Relaxed crystal structures

CrCo2B4 (Immm), relaxed in r2SCAN:
{"group": "Immm", "cell": {"a": 2.916, "b": 2.976, "c": 12.201}, "sites": [["Cr", "2a", 0, 0, 0], ["Co", "4j", 0.5, 0, 0.3155], ["B", "4i", 0, 0, 0.4295], ["B", "4j", 0.5, 0, 0.1489]]}

Co5SiB2 (I4/mcm), relaxed in PBEsol:
{"group": "I4/mcm", "cell": {"a": 5.443, "c": 9.763}, "sites": [["Co", "4c", 0, 0, 0], ["Co", "16l", 0.166, 0.666, 0.1354], ["Si", "4a", 0, 0, 0.25], ["B", "8h", 0.3744, 0.8744, 0]]}

SmCo3B2 (P6/mmm), relaxed in r2SCAN:
{"group": "P6/mmm", "cell": {"a": 5.09, "c": 2.946}, "sites": [["Sm", "1a", 0, 0, 0], ["Co", "3g", 0.5, 0, 0.5], ["B", "2c", "1/3", "2/3", 0]]}

SmCo3B2 (P6/mmm), relaxed in PBEsol:
{"group": "P6/mmm", "cell": {"a": 5, "c": 2.978}, "sites": [["Sm", "1a", 0, 0, 0], ["Co", "3g", 0.5, 0, 0.5], ["B", "2c", "1/3", "2/3", 0]]}

ReCo2B4 (Immm), relaxed in r2SCAN:
{"group": "Immm", "cell": {"a": 3.026, "b": 3.021, "c": 12.387}, "sites": [["Re", "2a", 0, 0, 0], ["Co", "4j", 0.5, 0, 0.1848], ["B", "4i", 0, 0, 0.4253], ["B", "4j", 0.5, 0, 0.3474]]}
